Relaxed structures from a DFT study of an O vacancy holding one H in amorphous In-Ga-Zn oxide (In:Ga:Zn = 10:1:1)

They can include metastable forms and reference structures, such as a clean host or a free molecule. Learned potentials proposed many of the starting structures, and made any amorphous part.

A periodic cell (Ga6HIn60O104Zn6, charge +1), relaxed in HSE06:
177
Lattice="13.3636 0 0 0 13.3636 0 0 0 13.3636" pbc="T T T"
O 0.467 1.88 0.015
O 8.727 4.495 0.027
In 4.277 3.256 0.129
In 6.349 10.024 0.142
O 3.413 8.16 0.249
In 10.626 3.639 0.336
O 0.959 6.098 0.521
In 8.097 6.467 0.632
O 2.262 13.039 0.769
O 11.121 1.63 0.929
O 4.307 5.526 0.926
O 12.524 4.181 1.039
O 1.457 9.881 0.956
O 4.572 10.663 1.24
Zn 8.336 12.632 1.195
O 6.693 8.207 1.286
O 2.64 3.076 1.379
O 10.143 9.816 1.391
In 7.722 3.405 1.49
In 12.895 9.432 1.517
In 2.697 6.748 1.574
O 7.411 11.027 1.716
O 4.664 0.126 1.835
O 7.957 1.194 1.85
O 5.71 2.882 1.783
In 12.932 2.229 1.954
O 10.15 12.747 2.045
In 2.715 1.136 2.239
O 12.353 7.632 2.216
O 9.684 3.373 2.308
O 6.996 5.305 2.325
O 8.961 7.156 2.41
In 2.914 9.977 2.402
Zn 5.16 4.633 2.524
In 13.083 5.706 2.519
In 8.327 9.189 2.485
In 6.156 1.028 2.868
In 9.895 1.279 2.87
Zn 5.631 7.918 2.923
O 12.606 10.94 2.883
In 5.61 11.29 2.953
O 3.743 8.051 3.056
In 10.581 11.054 3.102
O 0.818 1.079 3.162
O 1.651 6.317 3.303
Zn 10.736 7.457 3.253
O 0.481 3.81 3.381
O 11.671 2.153 3.798
O 11.423 5.71 3.823
O 6.529 9.505 3.817
O 3.629 11.44 3.762
O 1.576 9.389 3.927
O 9.918 9.136 4.006
O 6.629 12.617 4.047
In 8.041 6.025 4.056
In 10.542 3.938 4.247
O 4.217 4.047 4.184
O 3.398 1.137 4.312
In 2.186 4.563 4.295
O 8.475 4.058 4.605
In 0.256 10.727 4.628
O 6.149 6.939 4.74
O 6.104 1.684 4.797
O 9.174 1.114 4.896
In 0.191 2.224 4.85
Ga 3.043 12.758 4.891
In 2.566 7.896 4.951
O 10.203 11.514 5.08
H 9.065 6.895 5.169
Ga 4.511 2.462 5.296
O 1.276 12.336 5.424
O 3.039 5.973 5.723
In 7.682 2.611 5.794
In 5.072 5.543 5.8
In 6.202 8.967 5.799
O 12.368 9.807 5.934
Ga 9.609 12.996 5.911
O 1.338 3.689 6.033
In 6.25 12.715 6.042
In 10.207 9.533 6.05
O 11.242 3.748 6.23
O 0.919 7.432 6.266
O 4.108 8.831 6.251
O 5.828 3.685 6.355
O 4.076 12.519 6.406
O 13.343 1.384 6.763
O 8.122 8.879 6.826
O 3.653 2.268 6.948
Ga 12.861 8.324 6.897
O 8.153 12.469 6.923
O 6.044 10.73 6.987
O 11.124 7.617 7.08
In 11.185 1.983 7.254
In 1.573 5.694 7.326
O 10.788 13.354 7.297
O 8.878 5.424 7.352
In 11.096 5.518 7.363
In 0.688 12.699 7.379
O 6.192 0.833 7.535
O 8.823 2.301 7.5
In 3.896 10.585 7.515
In 1.619 2.515 7.821
O 5.103 5.784 7.846
O 13.089 5.186 8.138
In 8.174 7.132 8.147
O 10.19 10.291 8.071
In 7.996 10.707 8.114
O 1.842 10.887 8.116
In 4.225 0.501 8.165
In 4.729 3.703 8.263
O 2.099 0.44 8.471
O 13.063 8.829 8.648
In 7.964 0.733 8.736
O 2.644 4.295 8.677
In 8.607 3.931 8.898
O 2.376 6.965 8.876
In 4.507 7.367 8.996
In 10.942 12.046 9.127
O 12.929 12.56 9.109
O 11.65 2.318 9.221
O 6.524 7.819 9.154
O 4.152 12.042 9.241
O 3.81 9.321 9.339
O 10.642 4.896 9.352
In 1.6 8.902 9.414
O 6.41 3.52 9.5
In 11.162 8.809 9.463
O 8.98 12.398 9.516
O 4.158 2.03 9.665
O 0.815 2.554 9.848
O 9.247 7.991 9.778
In 12.587 4.163 9.929
O 7.03 10.513 9.935
In 2.125 12.011 10.022
Zn 13.039 0.909 10.138
O 8.155 5.551 10.138
O 8.797 2.225 10.171
O 6.741 0.239 10.377
In 2.391 5.502 10.511
In 5.033 10.728 10.628
Ga 10.507 2.126 10.712
O 11.77 7.215 10.808
O 4.444 6.113 10.854
In 9.975 6.159 10.949
In 7.432 8.509 10.909
O 1.064 10.399 10.9
O 11.053 10.441 10.854
In 5.829 1.887 11.006
In 2.542 1.967 10.984
In 6.386 5.032 11.004
O 11.329 0.546 11.177
O 1.393 0.205 11.261
O 1.709 7.802 11.347
In 7.88 12.024 11.305
O 0.452 5.127 11.36
O 11.121 3.599 11.677
O 5.506 8.994 11.83
Zn 12.747 10.751 11.766
O 3.353 11.276 11.84
O 2.755 3.843 11.963
In 13.298 7.109 12.191
O 5.982 3.491 12.323
O 6.833 6.65 12.292
O 8.252 9.858 12.305
O 4.164 1.296 12.358
O 5.995 11.801 12.381
In 2.326 9.544 12.473
In 4.889 7.115 12.745
O 9.608 7.233 12.706
In 10.229 9.238 12.743
O 9.045 12.784 12.794
O 12.4 9.036 12.893
Ga 0.857 0.078 13.063
O 12.797 12.245 13.072
In 10.99 13.257 13.172
In 1.036 3.989 13.25
In 4.205 12.643 13.309

A periodic cell (Ga6HIn60O104Zn6, charge +1), relaxed in r2SCAN:
177
Lattice="13.3636 0 0 0 13.3636 0 0 0 13.3636" pbc="T T T"
O 0.362 1.872 0.019
In 4.197 12.668 0.011
In 4.231 3.317 0.172
In 6.367 10.042 0.172
In 10.633 3.649 0.323
O 3.428 8.169 0.276
In 8.202 6.435 0.499
O 0.913 6.119 0.554
In 7.544 3.222 0.847
O 2.25 13.09 0.827
O 4.302 5.514 0.92
O 1.485 10.007 0.862
O 11.032 1.651 0.967
O 12.494 4.185 1.087
O 6.626 8.133 1.241
Zn 8.277 12.574 1.203
O 2.507 3.111 1.346
O 4.595 10.692 1.264
In 2.68 6.71 1.548
O 9.993 9.719 1.463
O 7.026 5.104 1.638
In 13.062 9.364 1.649
O 7.871 1.183 1.686
O 5.619 2.861 1.776
O 7.396 10.974 1.802
O 4.61 0.116 1.911
In 12.896 2.215 1.983
O 10.072 12.757 2.059
O 12.28 7.606 2.245
In 2.705 1.205 2.309
O 9.471 3.499 2.288
In 2.92 9.974 2.34
O 8.898 7.003 2.509
Zn 5.176 4.659 2.595
In 13.018 5.692 2.562
In 8.241 9.072 2.578
In 9.757 1.347 2.82
O 12.527 10.97 2.845
In 6.131 1.054 2.87
Zn 5.579 7.773 2.927
O 3.684 8.063 3.046
In 10.494 11.018 3.077
In 5.618 11.185 3.061
O 0.785 1.101 3.217
O 1.613 6.284 3.295
Zn 10.696 7.472 3.321
O 0.389 3.835 3.465
In 7.942 5.426 3.461
O 1.328 9.316 3.635
O 11.592 2.117 3.782
O 11.345 5.734 3.905
O 5.95 6.068 3.889
O 6.488 9.316 3.889
O 3.626 11.287 3.873
O 4.021 3.768 3.975
O 6.639 12.615 4.04
O 9.849 9.066 4.089
In 10.573 3.9 4.286
In 2.185 4.543 4.334
O 3.368 1.069 4.357
In 0.223 10.765 4.574
In 2.311 7.798 4.741
O 6.061 1.696 4.812
O 8.563 4.133 4.846
O 9.083 1.124 4.886
In 0.132 2.259 4.903
Ga 3.054 12.706 4.899
O 10.229 11.527 5.073
Ga 4.461 2.517 5.275
O 1.295 12.283 5.443
O 3.148 6.008 5.699
In 7.581 2.618 5.872
In 5.291 5.925 5.929
O 12.418 9.789 5.926
Ga 9.595 13.009 5.895
In 6.331 8.748 5.983
In 6.249 12.698 6.043
O 1.326 3.726 6.101
In 10.273 9.592 6.111
O 11.375 3.721 6.236
O 0.794 7.269 6.15
O 5.768 3.843 6.276
O 3.379 8.955 6.327
O 4.094 12.551 6.434
O 13.347 1.364 6.788
Ga 12.862 8.278 6.885
O 8.32 8.961 6.898
O 5.982 10.628 6.94
O 8.143 12.445 6.923
O 3.663 2.302 6.962
H 3.136 8.311 7.013
O 11.12 7.618 7.093
In 11.187 1.962 7.266
O 8.975 5.461 7.328
In 1.619 5.673 7.32
O 10.76 13.341 7.311
In 11.166 5.511 7.39
In 0.691 12.697 7.394
O 6.237 0.909 7.497
O 8.849 2.328 7.508
In 3.895 10.692 7.578
In 1.622 2.526 7.861
O 5.168 5.801 8.027
In 4.25 0.561 8.17
In 4.736 3.75 8.238
O 13.126 5.205 8.213
In 8.232 7.144 8.178
O 10.315 10.364 8.161
In 8.079 10.722 8.165
O 1.838 10.934 8.193
O 2.112 0.466 8.485
O 13.102 8.805 8.622
In 7.982 0.749 8.742
O 2.644 4.331 8.729
O 2.462 7.05 8.784
In 8.658 3.944 8.905
O 6.581 7.958 9.113
O 11.673 2.272 9.229
In 4.592 7.404 9.184
O 12.993 12.572 9.166
O 4.171 12.116 9.273
In 10.987 12.119 9.279
O 10.651 4.865 9.409
In 1.621 8.938 9.406
O 3.847 9.376 9.374
O 6.431 3.496 9.525
In 11.213 8.859 9.498
O 8.981 12.41 9.53
O 4.165 2.075 9.68
O 9.287 8.037 9.831
O 0.825 2.561 9.892
In 12.606 4.138 9.985
O 8.144 5.622 10.042
O 7.036 10.567 9.955
In 2.101 12.05 10.066
Zn 13.069 0.918 10.176
O 8.817 2.223 10.207
O 6.717 0.232 10.355
In 2.396 5.578 10.546
Ga 10.537 2.066 10.72
In 5.048 10.801 10.664
O 11.804 7.229 10.792
In 9.978 6.192 10.946
In 7.45 8.569 10.912
O 1.067 10.377 10.937
In 5.829 1.891 11.015
In 2.558 1.994 11.016
In 6.409 5.04 10.983
O 4.478 6.133 10.963
O 11.089 10.454 10.971
O 11.297 0.415 11.126
O 1.389 0.235 11.315
O 1.741 7.745 11.315
In 7.883 12.052 11.324
O 0.457 5.139 11.409
O 11.321 3.424 11.705
O 5.495 9.025 11.848
Zn 12.8 10.728 11.896
O 3.355 11.332 11.86
O 2.781 3.882 11.976
O 6.922 6.708 12.187
In 13.29 7.13 12.225
O 8.267 9.886 12.341
O 4.186 1.343 12.393
O 6.119 3.472 12.417
In 2.397 9.523 12.431
O 6.012 11.848 12.434
O 9.75 7.239 12.753
In 10.266 9.286 12.796
O 9.021 12.816 12.823
In 5.021 7.144 12.895
O 8.855 4.461 13.02
O 12.437 9.03 13
Ga 0.846 0.092 13.116
O 12.791 12.258 13.133
In 10.976 13.255 13.209
In 0.996 3.981 13.252

A periodic cell (Ga6HIn60O104Zn6, charge +1), relaxed in HSE06:
177
Lattice="13.3636 0 0 0 13.3636 0 0 0 13.3636" pbc="T T T"
O 0.378 1.881 0.009
In 4.202 12.671 -0.001
In 4.246 3.302 0.162
In 6.37 10.043 0.179
In 10.65 3.614 0.319
O 3.425 8.154 0.262
O 0.922 6.107 0.544
In 8.204 6.409 0.514
O 2.256 13.094 0.798
O 11.063 1.618 0.947
In 7.566 3.218 0.906
O 4.3 5.52 0.922
O 1.493 9.98 0.885
O 12.507 4.169 1.079
Zn 8.299 12.571 1.203
O 2.529 3.09 1.318
O 6.638 8.153 1.261
O 4.604 10.692 1.28
In 2.681 6.711 1.543
O 9.988 9.72 1.476
O 7.862 1.167 1.703
O 7.058 5.098 1.691
In 13.067 9.358 1.657
O 5.63 2.868 1.767
O 7.393 10.977 1.811
O 4.605 0.158 1.867
In 12.903 2.208 1.97
O 10.072 12.746 2.084
In 2.712 1.199 2.289
O 9.51 3.423 2.276
O 12.313 7.604 2.262
In 2.923 9.983 2.356
O 8.891 7.017 2.519
Zn 5.169 4.654 2.594
In 13.027 5.679 2.551
In 8.242 9.079 2.576
In 9.774 1.324 2.818
In 6.117 1.05 2.867
Zn 5.564 7.799 2.929
O 12.527 10.939 2.865
O 3.666 8.072 3.039
In 10.503 11.014 3.087
In 5.629 11.164 3.07
O 0.801 1.112 3.193
O 1.618 6.284 3.285
Zn 10.706 7.473 3.308
O 0.411 3.837 3.461
In 7.899 5.511 3.518
O 1.344 9.333 3.662
O 11.614 2.123 3.775
O 11.343 5.711 3.849
O 5.915 6.09 3.903
O 6.501 9.32 3.903
O 3.632 11.302 3.853
O 4.003 3.782 3.985
O 9.85 9.072 4.096
O 6.55 12.631 4.072
O 3.384 1.056 4.342
In 10.571 3.895 4.25
In 2.179 4.558 4.346
In 0.219 10.753 4.592
In 2.298 7.798 4.74
O 6.084 1.775 4.768
O 8.572 4.168 4.81
O 9.096 1.126 4.874
In 0.152 2.25 4.875
Ga 3.059 12.701 4.897
O 10.249 11.531 5.081
Ga 4.468 2.523 5.263
O 1.296 12.268 5.447
O 3.129 6.02 5.702
In 7.597 2.658 5.833
In 5.264 5.937 5.941
O 12.418 9.786 5.942
Ga 9.581 13.01 5.886
In 6.343 8.739 5.994
O 1.325 3.72 6.096
In 10.278 9.598 6.113
In 6.234 12.629 6.078
O 11.311 3.737 6.231
O 0.8 7.279 6.17
O 5.772 3.866 6.284
O 3.338 8.961 6.337
O 4.073 12.524 6.444
O 13.348 1.367 6.756
Ga 12.854 8.272 6.897
O 8.325 8.973 6.922
O 8.142 12.39 6.893
O 3.68 2.3 6.952
H 3.097 8.316 7.014
O 5.955 10.597 6.953
O 11.122 7.602 7.06
In 11.204 1.978 7.246
O 10.706 0.025 7.317
In 1.613 5.681 7.331
O 8.96 5.485 7.359
In 11.152 5.512 7.394
In 0.716 12.701 7.392
O 6.221 0.83 7.507
O 8.787 2.352 7.497
In 3.877 10.676 7.59
In 1.633 2.527 7.841
O 5.111 5.808 8.021
In 4.24 0.549 8.163
In 4.735 3.754 8.228
O 13.118 5.203 8.197
In 8.234 7.167 8.193
O 10.325 10.366 8.171
In 8.098 10.724 8.183
O 1.837 10.94 8.224
O 2.114 0.476 8.465
O 13.093 8.789 8.638
In 7.973 0.769 8.739
O 2.642 4.327 8.714
O 2.442 7.039 8.821
In 8.65 3.961 8.902
O 12.959 12.59 9.115
O 11.687 2.302 9.2
In 4.584 7.396 9.194
O 6.584 7.91 9.168
In 10.968 12.144 9.243
O 4.172 12.106 9.285
O 10.661 4.883 9.412
In 1.606 8.93 9.431
O 3.842 9.36 9.377
O 6.407 3.52 9.534
In 11.217 8.883 9.531
O 8.967 12.42 9.515
O 4.163 2.066 9.663
O 9.295 8.041 9.832
O 0.835 2.563 9.867
In 12.617 4.148 9.971
O 7.044 10.563 9.96
Zn 13.076 0.921 10.139
O 8.158 5.601 10.086
In 2.127 12.036 10.081
O 8.838 2.242 10.167
O 6.755 0.278 10.384
In 2.404 5.557 10.537
Ga 10.551 2.093 10.685
In 5.053 10.777 10.666
O 11.8 7.25 10.825
In 9.987 6.21 10.937
In 7.455 8.561 10.937
O 1.073 10.387 10.947
In 5.812 1.909 11.008
In 2.561 1.997 10.994
In 6.415 5.038 11.005
O 4.473 6.129 10.965
O 11.081 10.448 10.992
O 11.291 0.437 11.09
O 1.404 0.236 11.289
O 1.729 7.771 11.333
In 7.874 12.066 11.318
O 0.473 5.143 11.392
O 11.321 3.431 11.695
O 5.51 9.022 11.86
Zn 12.794 10.719 11.906
O 3.369 11.309 11.866
O 2.781 3.87 11.965
O 6.908 6.69 12.223
In 13.303 7.127 12.225
O 4.183 1.343 12.367
O 6.117 3.469 12.417
In 2.39 9.525 12.449
O 8.266 9.867 12.352
O 6.011 11.835 12.425
O 9.722 7.232 12.75
In 10.258 9.271 12.817
O 9.046 12.765 12.816
In 5.009 7.139 12.885
O 12.43 9.025 13.021
Ga 0.855 0.106 13.092
O 8.863 4.431 13.079
O 12.793 12.284 13.105
In 1.015 3.976 13.249
In 10.983 13.264 13.156

A periodic cell (Ga6HIn60O104Zn6, charge +1), relaxed in r2SCAN:
177
Lattice="13.3636 0 0 0 13.3636 0 0 0 13.3636" pbc="T T T"
O 0.435 1.848 0.005
O 8.664 4.506 0.054
In 6.391 9.962 0.129
In 4.246 3.227 0.183
In 10.573 3.687 0.317
O 3.421 8.173 0.314
O 0.961 6.062 0.522
In 8.104 6.475 0.738
O 2.235 12.995 0.782
O 11.059 1.674 0.884
O 4.309 5.486 0.93
O 12.48 4.181 1.015
O 1.443 9.897 0.955
O 4.594 10.619 1.225
Zn 8.313 12.615 1.183
O 6.775 8.184 1.345
O 2.582 3.07 1.414
O 10.16 9.76 1.419
In 7.656 3.404 1.503
In 12.882 9.409 1.505
In 2.7 6.707 1.593
O 7.434 10.997 1.714
O 7.931 1.178 1.826
O 4.65 0.068 1.859
In 12.898 2.209 1.94
O 5.654 2.861 1.875
O 10.153 12.746 2.008
In 2.681 1.106 2.244
O 12.326 7.595 2.196
O 9.647 3.393 2.316
O 6.986 5.315 2.407
In 2.945 9.921 2.375
In 13.066 5.682 2.521
Zn 5.165 4.655 2.567
In 8.351 9.183 2.569
O 8.945 7.093 2.674
O 12.615 10.954 2.847
In 6.141 0.997 2.888
In 9.851 1.273 2.853
In 5.615 11.273 2.946
Zn 5.695 7.841 2.968
O 3.804 7.987 3.09
In 10.591 11.066 3.099
O 0.78 1.047 3.165
O 1.626 6.308 3.315
Zn 10.785 7.459 3.325
O 0.428 3.788 3.366
O 11.64 2.096 3.763
O 6.533 9.483 3.83
O 3.63 11.401 3.781
O 11.446 5.719 3.947
O 1.556 9.345 3.858
O 6.694 12.576 4.031
O 9.996 9.122 4.051
In 10.534 3.897 4.219
O 4.214 4.041 4.199
O 3.387 1.146 4.302
In 2.165 4.526 4.276
In 8.118 5.985 4.293
In 0.318 10.775 4.57
O 8.46 3.988 4.654
O 6.263 6.934 4.848
O 9.143 1.111 4.902
O 6.058 1.586 4.851
In 0.144 2.203 4.865
Ga 3.059 12.762 4.885
In 2.585 7.909 4.951
O 10.191 11.526 5.074
Ga 4.487 2.451 5.314
O 1.296 12.384 5.411
O 3.022 5.965 5.696
In 7.635 2.539 5.845
In 5.062 5.525 5.806
In 6.208 9.002 5.835
Ga 9.616 13.004 5.924
O 1.321 3.666 6.019
O 12.471 10.029 6.032
In 6.255 12.754 6.029
O 9.243 6.365 6.099
In 10.27 9.552 6.085
O 11.312 3.721 6.155
O 0.988 7.554 6.326
O 4.117 8.827 6.258
O 5.811 3.652 6.362
O 4.091 12.543 6.4
O 13.3 1.367 6.79
O 8.15 8.97 6.773
O 8.153 12.508 6.949
O 3.626 2.255 6.962
In 11.144 5.665 7.011
Ga 12.995 8.534 6.974
O 6.032 10.772 7.007
O 11.267 7.812 7.149
In 11.14 2.015 7.275
In 1.611 5.725 7.321
O 10.794 13.356 7.317
In 0.639 12.67 7.376
O 6.205 0.891 7.548
O 8.85 2.313 7.525
In 3.892 10.595 7.516
In 1.586 2.495 7.828
H 7.74 5.212 7.751
O 4.976 5.732 7.844
In 8.252 7.058 7.887
O 13.059 5.306 8.015
O 10.185 10.291 8.093
In 7.997 10.708 8.107
O 1.832 10.876 8.102
In 4.22 0.496 8.172
In 4.698 3.679 8.303
O 2.076 0.411 8.471
O 2.592 4.278 8.688
In 7.969 0.709 8.761
O 13.098 8.935 8.757
In 8.497 3.922 8.935
O 10.453 5.023 8.942
O 2.397 6.959 8.899
In 4.548 7.35 9.011
O 6.583 7.75 9.013
In 10.958 11.993 9.118
O 11.601 2.443 9.233
O 4.146 12.036 9.242
O 12.926 12.58 9.17
O 3.836 9.314 9.347
In 11.136 8.689 9.412
In 1.652 8.889 9.454
O 9.004 12.386 9.544
O 6.338 3.487 9.601
O 4.128 1.999 9.69
O 9.23 7.828 9.673
O 0.771 2.568 9.845
In 12.49 4.334 9.779
O 7.034 10.462 9.925
In 2.1 12.021 10.015
Zn 13.011 0.962 10.162
O 8.746 2.206 10.211
O 6.705 0.17 10.37
O 8.2 5.367 10.393
In 2.389 5.49 10.526
In 5.04 10.723 10.631
Ga 10.469 2.233 10.719
O 11.786 7.054 10.738
In 7.44 8.415 10.816
O 4.461 6.077 10.873
O 11.025 10.346 10.854
O 1.074 10.392 10.928
In 5.807 1.827 11.047
In 2.499 1.964 10.99
In 9.999 6.025 11.007
O 11.347 0.714 11.248
In 6.392 4.955 11.165
O 1.364 0.198 11.271
O 0.417 5.089 11.322
In 7.886 11.963 11.301
O 1.734 7.758 11.383
O 10.944 3.884 11.563
Zn 12.725 10.7 11.727
O 5.508 8.953 11.799
O 3.357 11.273 11.843
O 2.759 3.836 11.983
In 13.285 7.066 12.191
O 8.248 9.773 12.264
O 4.127 1.267 12.39
O 6.832 6.652 12.361
O 6.014 11.764 12.4
O 6.022 3.383 12.459
In 2.327 9.537 12.489
In 4.864 7.107 12.742
In 10.225 9.197 12.742
O 9.669 7.168 12.801
O 9.041 12.739 12.791
O 12.408 8.979 12.868
O 12.768 12.201 13.04
Ga 0.835 0.034 13.062
In 1.005 3.966 13.23
In 10.977 13.259 13.172
In 4.2 12.609 13.319

A periodic cell (Ga6HIn60O104Zn6, charge +1), relaxed in HSE06:
177
Lattice="13.3636 0 0 0 13.3636 0 0 0 13.3636" pbc="T T T"
O 0.432 1.861 0.008
O 8.669 4.502 0.141
In 6.406 9.973 0.13
In 4.253 3.203 0.16
In 10.571 3.675 0.331
O 3.412 8.157 0.299
O 0.957 6.051 0.492
In 8.09 6.474 0.747
O 2.243 13.012 0.752
O 11.068 1.67 0.892
O 4.292 5.487 0.924
O 12.48 4.176 1.01
O 1.463 9.89 0.973
O 4.608 10.612 1.233
Zn 8.34 12.615 1.193
O 6.786 8.195 1.349
O 2.607 3.04 1.383
O 10.119 9.753 1.436
In 12.919 9.383 1.517
In 7.691 3.426 1.617
In 2.692 6.697 1.574
O 7.43 11.002 1.725
O 4.65 0.094 1.826
O 7.942 1.173 1.869
In 12.899 2.216 1.94
O 5.685 2.864 1.851
O 10.168 12.74 2.031
In 2.687 1.098 2.229
O 12.339 7.587 2.202
O 9.68 3.359 2.344
O 6.965 5.328 2.446
In 2.964 9.911 2.384
Zn 5.143 4.636 2.545
In 13.063 5.668 2.513
In 8.344 9.178 2.575
O 8.924 7.091 2.694
In 6.133 0.994 2.878
In 9.871 1.255 2.871
O 12.612 10.903 2.864
In 5.623 11.258 2.946
Zn 5.695 7.838 2.97
O 0.789 1.049 3.142
O 3.798 7.98 3.086
In 10.597 11.051 3.1
O 1.622 6.291 3.283
Zn 10.778 7.454 3.308
O 0.439 3.782 3.355
O 11.659 2.096 3.778
O 6.534 9.48 3.838
O 3.637 11.405 3.759
O 11.442 5.703 3.913
O 1.577 9.355 3.873
O 9.985 9.122 4.064
O 6.627 12.588 4.051
In 10.55 3.893 4.23
O 4.188 4.045 4.199
O 3.394 1.123 4.29
In 2.148 4.537 4.284
In 8.11 5.999 4.321
O 8.472 4.007 4.638
In 0.318 10.757 4.58
O 6.071 1.637 4.817
In 0.172 2.173 4.845
O 9.146 1.108 4.899
O 6.254 6.934 4.874
Ga 3.067 12.745 4.88
In 2.594 7.922 4.958
O 10.205 11.527 5.072
Ga 4.487 2.453 5.296
O 1.303 12.356 5.418
O 3.002 5.974 5.691
In 7.642 2.561 5.82
In 5.04 5.529 5.803
In 6.199 9.008 5.833
Ga 9.608 13.001 5.916
O 1.324 3.628 5.992
O 12.475 10.011 6.031
In 6.247 12.729 6.047
O 9.221 6.364 6.13
In 10.277 9.556 6.085
O 11.26 3.739 6.182
O 4.113 8.855 6.24
O 1.008 7.577 6.344
O 5.81 3.672 6.353
O 4.084 12.523 6.403
O 13.304 1.359 6.77
O 8.125 8.969 6.791
O 3.64 2.251 6.949
O 8.15 12.482 6.934
In 11.12 5.673 7.036
Ga 12.991 8.526 6.985
O 6.024 10.761 7.017
O 11.266 7.811 7.142
O 10.755 0.023 7.319
In 11.144 2.024 7.274
In 1.617 5.756 7.337
In 0.664 12.675 7.38
O 6.199 0.85 7.548
O 8.816 2.329 7.512
In 3.889 10.59 7.53
In 1.597 2.494 7.802
H 7.738 5.232 7.789
O 4.937 5.747 7.832
In 8.241 7.077 7.905
O 13.063 5.314 7.992
O 10.177 10.285 8.086
In 7.99 10.709 8.107
O 1.841 10.886 8.127
In 4.218 0.488 8.162
In 4.705 3.684 8.277
O 2.087 0.414 8.461
In 7.977 0.717 8.749
O 2.596 4.28 8.657
O 13.098 8.908 8.768
In 8.497 3.929 8.94
O 2.388 6.955 8.936
O 10.467 5.032 8.964
In 4.542 7.338 9.039
O 6.58 7.703 9.074
In 10.944 11.992 9.082
O 12.893 12.596 9.126
O 11.613 2.471 9.222
O 3.837 9.302 9.344
O 4.154 12.034 9.254
In 11.134 8.693 9.431
In 1.643 8.895 9.48
O 9.003 12.389 9.535
O 6.327 3.51 9.581
O 4.128 2.001 9.663
O 9.23 7.823 9.676
O 0.791 2.564 9.809
In 12.499 4.349 9.753
O 7.04 10.468 9.925
In 2.124 12.017 10.025
Zn 13.011 0.967 10.138
O 8.773 2.209 10.175
O 6.739 0.206 10.378
O 8.227 5.308 10.452
In 2.394 5.442 10.504
In 5.047 10.708 10.634
Ga 10.482 2.267 10.711
O 11.769 7.072 10.772
In 7.449 8.429 10.831
O 4.441 6.075 10.881
O 11.028 10.334 10.851
O 1.078 10.418 10.935
In 5.795 1.841 11.015
In 2.506 1.955 10.96
In 10.001 6.028 11.023
In 6.384 4.967 11.15
O 1.373 0.202 11.253
O 11.357 0.76 11.253
O 0.423 5.099 11.286
In 7.886 11.987 11.296
O 1.712 7.809 11.398
O 10.936 3.895 11.587
Zn 12.718 10.704 11.736
O 5.526 8.954 11.811
O 3.374 11.258 11.847
O 2.735 3.813 11.965
In 13.294 7.07 12.178
O 8.255 9.772 12.266
O 4.13 1.256 12.353
O 5.97 3.393 12.4
O 6.811 6.633 12.377
O 6.019 11.761 12.389
In 2.324 9.551 12.501
In 4.857 7.108 12.737
O 9.641 7.174 12.806
In 10.22 9.188 12.768
O 9.062 12.712 12.792
O 12.398 8.986 12.896
Ga 0.837 0.054 13.046
O 12.763 12.235 13.024
In 1.001 3.96 13.216
In 10.98 13.286 13.15
In 4.206 12.617 13.304
